Relaxed structures from a DFT study of HNEtMe adsorbed on Ru(0001), with a full layer of H in fcc hollows

They can include metastable forms and reference structures, such as a clean host or a free molecule. Learned potentials proposed many of the starting structures, and made any amorphous part.

A slab (C3H25NRu64), relaxed in r2SCAN+rVV10 with the first 32 atoms held:
93
Lattice="10.788 0 0 -5.394 9.3427 0 0 0 28" pbc="T T F"
Ru 0 1.557 5
Ru 2.697 1.557 5
Ru 5.394 1.557 5
Ru 8.091 1.557 5
Ru -1.349 3.893 5
Ru 1.349 3.893 5
Ru 4.045 3.893 5
Ru 6.743 3.893 5
Ru -2.697 6.229 5
Ru 0 6.229 5
Ru 2.697 6.229 5
Ru 5.394 6.229 5
Ru -4.045 8.564 5
Ru -1.349 8.564 5
Ru 1.349 8.564 5
Ru 4.045 8.564 5
Ru 1.349 0.779 7.126
Ru 4.045 0.779 7.126
Ru 6.743 0.779 7.126
Ru 9.44 0.779 7.126
Ru 0 3.114 7.126
Ru 2.697 3.114 7.126
Ru 5.394 3.114 7.126
Ru 8.091 3.114 7.126
Ru -1.349 5.45 7.126
Ru 1.349 5.45 7.126
Ru 4.045 5.45 7.126
Ru 6.743 5.45 7.126
Ru -2.697 7.786 7.126
Ru 0 7.786 7.126
Ru 2.697 7.786 7.126
Ru 5.394 7.786 7.126
Ru 0.011 1.551 9.249
Ru 5.396 1.555 9.227
Ru 8.097 1.557 9.223
Ru -1.345 3.888 9.223
Ru 1.353 3.889 9.231
Ru 4.051 3.889 9.223
Ru 6.747 3.89 9.234
Ru -2.694 6.228 9.227
Ru 0.005 6.225 9.229
Ru 2.703 6.226 9.231
Ru 5.401 6.226 9.224
Ru -1.345 8.563 9.231
Ru 1.354 8.562 9.229
Ru 4.051 8.562 9.231
Ru 2.696 1.549 9.25
Ru -4.039 8.569 9.251
Ru 4.06 0.77 11.335
Ru 6.75 0.778 11.329
Ru 9.432 0.777 11.335
Ru -0.001 3.122 11.335
Ru 2.712 3.123 11.328
Ru 5.401 3.113 11.331
Ru 8.098 3.11 11.331
Ru -1.344 5.445 11.329
Ru 1.355 5.449 11.333
Ru 4.053 5.446 11.334
Ru 6.747 5.445 11.331
Ru -2.681 7.777 11.335
Ru 0.009 7.781 11.333
Ru 2.701 7.781 11.334
Ru 5.394 7.768 11.328
Ru 1.361 0.772 11.437
H 1.349 2.465 12.322
H 5.283 9.283 12.317
H -1.318 2.318 12.385
H 4.047 2.32 12.361
H 6.751 2.335 12.369
H -2.692 4.665 12.369
H 0.003 4.67 12.373
H 2.714 4.677 12.372
H 5.407 4.665 12.373
H -4.029 7.012 12.36
H -1.333 6.993 12.372
H 1.357 7.003 12.371
H 4.048 6.989 12.372
H -2.585 9.278 12.361
H 0.02 9.337 12.372
H 2.7 9.342 12.373
N 1.263 0.82 14.082
H 0.388 1.336 14.114
H 5.732 8.303 14.121
H 2.398 2.579 14.223
H 3.275 1.086 14.571
H -3.371 8.305 14.604
C 2.324 1.606 14.708
C -4.315 8.849 14.711
H 2.153 1.76 15.778
C -4.761 8.892 16.166
H 10.501 0.131 16.272
H 5.821 7.879 16.514
H -4.005 9.321 16.824

A slab (C3H25NRu64), relaxed in r2SCAN+rVV10 with the first 32 atoms held:
93
Lattice="10.788 0 0 -5.394 9.3427 0 0 0 28" pbc="T T F"
Ru 0 1.557 5
Ru 2.697 1.557 5
Ru 5.394 1.557 5
Ru 8.091 1.557 5
Ru -1.349 3.893 5
Ru 1.349 3.893 5
Ru 4.045 3.893 5
Ru 6.743 3.893 5
Ru -2.697 6.229 5
Ru 0 6.229 5
Ru 2.697 6.229 5
Ru 5.394 6.229 5
Ru -4.045 8.564 5
Ru -1.349 8.564 5
Ru 1.349 8.564 5
Ru 4.045 8.564 5
Ru 1.349 0.779 7.126
Ru 4.045 0.779 7.126
Ru 6.743 0.779 7.126
Ru 9.44 0.779 7.126
Ru 0 3.114 7.126
Ru 2.697 3.114 7.126
Ru 5.394 3.114 7.126
Ru 8.091 3.114 7.126
Ru -1.349 5.45 7.126
Ru 1.349 5.45 7.126
Ru 4.045 5.45 7.126
Ru 6.743 5.45 7.126
Ru -2.697 7.786 7.126
Ru 0 7.786 7.126
Ru 2.697 7.786 7.126
Ru 5.394 7.786 7.126
Ru 0.006 1.554 9.228
Ru 2.701 1.555 9.235
Ru 5.398 1.554 9.227
Ru 8.097 1.553 9.232
Ru -1.342 3.889 9.23
Ru 1.355 3.891 9.225
Ru 4.049 3.891 9.226
Ru 6.747 3.889 9.228
Ru -2.691 6.226 9.23
Ru 0.006 6.225 9.231
Ru 2.702 6.232 9.248
Ru 5.398 6.225 9.231
Ru -4.042 8.563 9.226
Ru -1.342 8.564 9.225
Ru 1.359 8.559 9.244
Ru 4.045 8.56 9.247
Ru 1.357 0.775 11.335
Ru 4.052 0.774 11.333
Ru 6.75 0.781 11.336
Ru 9.448 0.779 11.34
Ru 0.007 3.112 11.334
Ru 2.704 3.11 11.333
Ru 5.399 3.112 11.331
Ru 8.099 3.112 11.334
Ru -1.342 5.445 11.335
Ru 1.352 5.438 11.339
Ru 4.057 5.44 11.336
Ru 6.751 5.443 11.333
Ru -2.69 7.785 11.33
Ru 0.001 7.78 11.329
Ru 5.408 7.782 11.329
Ru 2.704 7.788 11.403
H 1.284 6.944 12.342
H 4.117 6.955 12.34
H 8.096 0.097 12.361
H -1.333 2.337 12.373
H 1.36 2.327 12.371
H 4.055 2.326 12.371
H 6.746 2.336 12.37
H -2.688 4.667 12.372
H 0.01 4.663 12.377
H 2.706 4.69 12.381
H 5.407 4.667 12.376
H -4.014 6.994 12.36
H -1.35 7.002 12.368
H -2.686 9.338 12.375
H 0.014 9.34 12.358
H 5.393 9.334 12.369
H 5.35 7.31 14.189
H 9.393 0.108 14.344
H 0.562 7.715 14.315
N 2.659 7.847 14.31
H 6.611 0.002 14.497
H 2.761 6.847 14.452
C 1.358 8.299 14.78
C 3.762 8.569 14.955
C 4.991 7.705 15.14
H 5.8 8.287 15.584
H 4.778 6.859 15.8
H 1.266 8.223 15.872
H 3.43 8.947 15.932

A slab (C3H25NRu64), relaxed in r2SCAN+rVV10 with the first 32 atoms held:
93
Lattice="10.788 0 0 -5.394 9.3427 0 0 0 28" pbc="T T F"
Ru 0 1.557 5
Ru 2.697 1.557 5
Ru 5.394 1.557 5
Ru 8.091 1.557 5
Ru -1.349 3.893 5
Ru 1.349 3.893 5
Ru 4.045 3.893 5
Ru 6.743 3.893 5
Ru -2.697 6.229 5
Ru 0 6.229 5
Ru 2.697 6.229 5
Ru 5.394 6.229 5
Ru -4.045 8.564 5
Ru -1.349 8.564 5
Ru 1.349 8.564 5
Ru 4.045 8.564 5
Ru 1.349 0.779 7.126
Ru 4.045 0.779 7.126
Ru 6.743 0.779 7.126
Ru 9.44 0.779 7.126
Ru 0 3.114 7.126
Ru 2.697 3.114 7.126
Ru 5.394 3.114 7.126
Ru 8.091 3.114 7.126
Ru -1.349 5.45 7.126
Ru 1.349 5.45 7.126
Ru 4.045 5.45 7.126
Ru 6.743 5.45 7.126
Ru -2.697 7.786 7.126
Ru 0 7.786 7.126
Ru 2.697 7.786 7.126
Ru 5.394 7.786 7.126
Ru 2.696 1.55 9.249
Ru 0.01 1.552 9.247
Ru 5.396 1.555 9.227
Ru 8.097 1.556 9.225
Ru -1.345 3.889 9.225
Ru 1.354 3.889 9.231
Ru 4.051 3.889 9.224
Ru 6.748 3.889 9.234
Ru -2.694 6.227 9.226
Ru 0.004 6.224 9.229
Ru 2.703 6.225 9.23
Ru 5.401 6.225 9.223
Ru -1.345 8.562 9.232
Ru 1.354 8.562 9.229
Ru 4.052 8.562 9.231
Ru -4.039 8.57 9.251
Ru 4.058 0.769 11.334
Ru 6.75 0.778 11.33
Ru 9.435 0.776 11.332
Ru 0.002 3.119 11.337
Ru 2.709 3.121 11.331
Ru 5.403 3.112 11.332
Ru 8.099 3.11 11.333
Ru -1.343 5.446 11.33
Ru 1.355 5.449 11.333
Ru 4.054 5.447 11.334
Ru 6.748 5.443 11.331
Ru -2.683 7.778 11.337
Ru 0.008 7.781 11.333
Ru 2.702 7.779 11.333
Ru 5.396 7.771 11.33
Ru 1.359 0.774 11.424
H 1.355 2.464 12.339
H 5.312 9.279 12.328
H -1.318 2.322 12.384
H 4.05 2.324 12.356
H 6.751 2.333 12.371
H -2.691 4.665 12.37
H 0.002 4.669 12.371
H 2.715 4.674 12.372
H 5.406 4.664 12.373
H -4.034 7.011 12.36
H -1.334 6.994 12.374
H 1.358 7.003 12.371
H 4.052 6.995 12.374
H -2.606 9.281 12.362
H 0.02 9.336 12.371
H 2.694 9.339 12.367
N 1.292 0.861 14.181
H 0.521 1.519 14.217
H -4.235 8.109 14.212
H 2.673 2.439 14.272
H 4.205 9.062 14.334
H 3.353 0.834 14.546
C 2.49 1.473 14.743
C -4.485 8.954 14.862
C 4.829 8.93 15.219
H 4.564 7.973 15.672
H 2.402 1.616 15.828
H -3.881 8.843 15.77
H 9.982 0.381 15.932

A slab (C3H25NRu64), relaxed in r2SCAN+rVV10 with the first 32 atoms held:
93
Lattice="10.788 0 0 -5.394 9.3427 0 0 0 28" pbc="T T F"
Ru 0 1.557 5
Ru 2.697 1.557 5
Ru 5.394 1.557 5
Ru 8.091 1.557 5
Ru -1.349 3.893 5
Ru 1.349 3.893 5
Ru 4.045 3.893 5
Ru 6.743 3.893 5
Ru -2.697 6.229 5
Ru 0 6.229 5
Ru 2.697 6.229 5
Ru 5.394 6.229 5
Ru -4.045 8.564 5
Ru -1.349 8.564 5
Ru 1.349 8.564 5
Ru 4.045 8.564 5
Ru 1.349 0.779 7.126
Ru 4.045 0.779 7.126
Ru 6.743 0.779 7.126
Ru 9.44 0.779 7.126
Ru 0 3.114 7.126
Ru 2.697 3.114 7.126
Ru 5.394 3.114 7.126
Ru 8.091 3.114 7.126
Ru -1.349 5.45 7.126
Ru 1.349 5.45 7.126
Ru 4.045 5.45 7.126
Ru 6.743 5.45 7.126
Ru -2.697 7.786 7.126
Ru 0 7.786 7.126
Ru 2.697 7.786 7.126
Ru 5.394 7.786 7.126
Ru 0.004 1.555 9.226
Ru 2.704 1.553 9.224
Ru 5.401 1.554 9.233
Ru 8.094 1.554 9.233
Ru -1.345 3.891 9.231
Ru 1.352 3.892 9.226
Ru 4.052 3.888 9.233
Ru 6.747 3.889 9.241
Ru -2.691 6.227 9.239
Ru 0.005 6.228 9.233
Ru 2.702 6.227 9.235
Ru 5.398 6.227 9.237
Ru -4.038 8.56 9.23
Ru -1.342 8.562 9.235
Ru 1.353 8.562 9.237
Ru 4.05 8.561 9.235
Ru 1.355 0.793 11.303
Ru 4.039 0.783 11.346
Ru 6.75 0.773 11.342
Ru 9.46 0.782 11.337
Ru 0.024 3.1 11.315
Ru 2.693 3.103 11.303
Ru 5.406 3.115 11.34
Ru 8.099 3.115 11.339
Ru -1.345 5.444 11.338
Ru 1.357 5.431 11.339
Ru 4.059 5.446 11.338
Ru 6.749 5.447 11.341
Ru -2.691 7.776 11.34
Ru 0.01 7.782 11.343
Ru 2.705 7.781 11.343
Ru 5.405 7.777 11.338
H 0.026 0.011 12.363
H 2.699 0.019 12.371
H 5.397 -0.001 12.376
H -1.304 2.339 12.37
H 4.026 2.327 12.382
H 6.757 2.327 12.38
H 0.025 4.633 12.372
H 2.697 4.64 12.369
H -2.682 4.663 12.384
H 5.402 4.663 12.384
H -4.033 7.01 12.387
H -1.336 7.002 12.38
H 1.36 6.993 12.376
H 4.057 7.004 12.381
H 2.714 9.341 12.375
H 1.115 2.291 13.434
H 2.55 2.224 14.17
H 1.436 0.205 14.439
N 1.552 2.273 14.406
H 9.873 1.14 14.48
H 1.681 4.357 14.513
C 1.145 1.016 15.11
C 1.254 3.546 15.1
H 0.176 3.675 15.149
C -0.34 0.977 15.394
H 4.796 9.33 15.771
H 1.744 0.952 16.02
H -0.64 1.712 16.141
H 1.685 3.519 16.1

A slab (C3H25NRu64), relaxed in rev-vdW-DF2 with the first 32 atoms held:
93
Lattice="10.8452 0 0 -5.4226 9.3922 0 0 0 28.1484" pbc="T T F"
Ru 0 1.565 5.027
Ru 2.711 1.565 5.027
Ru 5.423 1.565 5.027
Ru 8.134 1.565 5.027
Ru -1.356 3.914 5.027
Ru 1.356 3.914 5.027
Ru 4.066 3.914 5.027
Ru 6.779 3.914 5.027
Ru -2.711 6.262 5.027
Ru 0 6.262 5.027
Ru 2.711 6.262 5.027
Ru 5.423 6.262 5.027
Ru -4.066 8.609 5.027
Ru -1.356 8.609 5.027
Ru 1.356 8.609 5.027
Ru 4.066 8.609 5.027
Ru 1.356 0.783 7.164
Ru 4.066 0.783 7.164
Ru 6.779 0.783 7.164
Ru 9.49 0.783 7.164
Ru 0 3.131 7.164
Ru 2.711 3.131 7.164
Ru 5.423 3.131 7.164
Ru 8.134 3.131 7.164
Ru -1.356 5.479 7.164
Ru 1.356 5.479 7.164
Ru 4.066 5.479 7.164
Ru 6.779 5.479 7.164
Ru -2.711 7.827 7.164
Ru 0 7.827 7.164
Ru 2.711 7.827 7.164
Ru 5.423 7.827 7.164
Ru 0.011 1.56 9.296
Ru 2.711 1.558 9.296
Ru 5.425 1.563 9.276
Ru 8.139 1.565 9.273
Ru -1.352 3.909 9.273
Ru 1.361 3.91 9.279
Ru 4.073 3.909 9.273
Ru 6.784 3.91 9.282
Ru -2.708 6.26 9.276
Ru 0.005 6.258 9.277
Ru 2.717 6.259 9.279
Ru 5.429 6.258 9.273
Ru -4.061 8.614 9.297
Ru -1.352 8.608 9.279
Ru 1.361 8.608 9.277
Ru 4.073 8.607 9.28
Ru 4.08 0.774 11.394
Ru 6.785 0.781 11.389
Ru 9.484 0.78 11.394
Ru 0 3.137 11.395
Ru 2.725 3.138 11.387
Ru 5.43 3.129 11.391
Ru 8.141 3.127 11.391
Ru -1.351 5.474 11.389
Ru 1.362 5.478 11.393
Ru 4.074 5.475 11.393
Ru 6.783 5.474 11.391
Ru -2.696 7.82 11.394
Ru 0.008 7.823 11.392
Ru 2.716 7.822 11.393
Ru 5.423 7.812 11.387
Ru 1.368 0.777 11.48
H 4.066 2.333 12.43
H 6.786 2.347 12.438
H 1.359 2.465 12.397
H -2.706 4.691 12.437
H 0.003 4.695 12.44
H 2.727 4.7 12.439
H 5.434 4.69 12.44
H -4.051 7.05 12.428
H -1.342 7.032 12.44
H 1.363 7.04 12.439
H 4.071 7.028 12.439
H -2.612 9.334 12.433
H 5.322 9.335 12.393
H 0.018 9.388 12.439
H 2.715 9.391 12.441
H -1.328 2.332 12.451
N 1.272 0.819 14.208
H 0.385 1.333 14.218
H 5.814 8.319 14.2
H 2.386 2.602 14.34
H 3.297 1.11 14.672
C 2.332 1.618 14.825
H -3.358 8.368 14.763
C -4.327 8.89 14.827
H 2.177 1.768 15.907
H 10.463 0.057 16.325
C -4.842 8.918 16.265
H 5.84 7.889 16.619
H 1.285 0.008 16.956

A slab (C3H25NRu64), relaxed in vdW-DF2 with the first 32 atoms held:
93
Lattice="11.1785 0 0 -5.5893 9.6809 0 0 0 29.0136" pbc="T T F"
Ru 0 1.613 5.181
Ru 2.795 1.613 5.181
Ru 5.589 1.613 5.181
Ru 8.384 1.613 5.181
Ru -1.398 4.034 5.181
Ru 1.398 4.034 5.181
Ru 4.191 4.034 5.181
Ru 6.987 4.034 5.181
Ru -2.795 6.455 5.181
Ru 0 6.455 5.181
Ru 2.795 6.455 5.181
Ru 5.589 6.455 5.181
Ru -4.191 8.874 5.181
Ru -1.398 8.874 5.181
Ru 1.398 8.874 5.181
Ru 4.191 8.874 5.181
Ru 1.398 0.807 7.384
Ru 4.191 0.807 7.384
Ru 6.987 0.807 7.384
Ru 9.782 0.807 7.384
Ru 0 3.227 7.384
Ru 2.795 3.227 7.384
Ru 5.589 3.227 7.384
Ru 8.384 3.227 7.384
Ru -1.398 5.647 7.384
Ru 1.398 5.647 7.384
Ru 4.191 5.647 7.384
Ru 6.987 5.647 7.384
Ru -2.795 8.068 7.384
Ru 0 8.068 7.384
Ru 2.795 8.068 7.384
Ru 5.589 8.068 7.384
Ru 0.01 1.608 9.578
Ru 2.796 1.607 9.579
Ru 5.593 1.611 9.561
Ru 8.39 1.612 9.559
Ru -1.393 4.029 9.56
Ru 1.403 4.03 9.565
Ru 4.199 4.03 9.559
Ru 6.992 4.03 9.569
Ru -2.791 6.452 9.561
Ru 0.005 6.45 9.563
Ru 2.801 6.451 9.565
Ru 5.596 6.45 9.559
Ru -4.185 8.877 9.579
Ru -1.392 8.872 9.565
Ru 1.403 8.872 9.564
Ru 4.198 8.872 9.565
Ru 4.203 0.8 11.745
Ru 6.993 0.805 11.742
Ru 9.778 0.805 11.746
Ru 0.002 3.231 11.746
Ru 2.806 3.232 11.741
Ru 5.594 3.224 11.743
Ru 8.392 3.222 11.743
Ru -1.393 5.643 11.742
Ru 1.403 5.646 11.744
Ru 4.199 5.643 11.744
Ru 6.992 5.645 11.743
Ru -2.782 8.06 11.745
Ru 0.007 8.064 11.744
Ru 2.8 8.063 11.744
Ru 5.591 8.055 11.74
Ru 1.408 0.801 11.801
H 1.401 2.507 12.738
H 5.515 9.637 12.734
H 8.386 -0.001 12.77
H -1.375 2.408 12.781
H 4.187 2.408 12.767
H 6.992 2.42 12.766
H -2.792 4.836 12.766
H 0.002 4.84 12.77
H 2.806 4.843 12.769
H 5.598 4.836 12.769
H 4.195 7.249 12.769
H -4.182 7.27 12.765
H -1.388 7.252 12.77
H 1.403 7.258 12.768
H -2.72 9.638 12.759
H 0.013 9.678 12.769
N 1.328 0.834 14.842
H 6.017 8.631 14.817
H 0.448 1.348 14.867
H 2.455 2.61 14.941
H 3.366 1.129 15.266
H -3.48 8.643 15.33
C 2.415 1.64 15.436
C -4.436 9.167 15.434
H 2.294 1.805 16.514
C -4.905 9.145 16.904
H 5.32 9.67 17.012
H 6.128 8.112 17.229
H -4.18 9.608 17.574
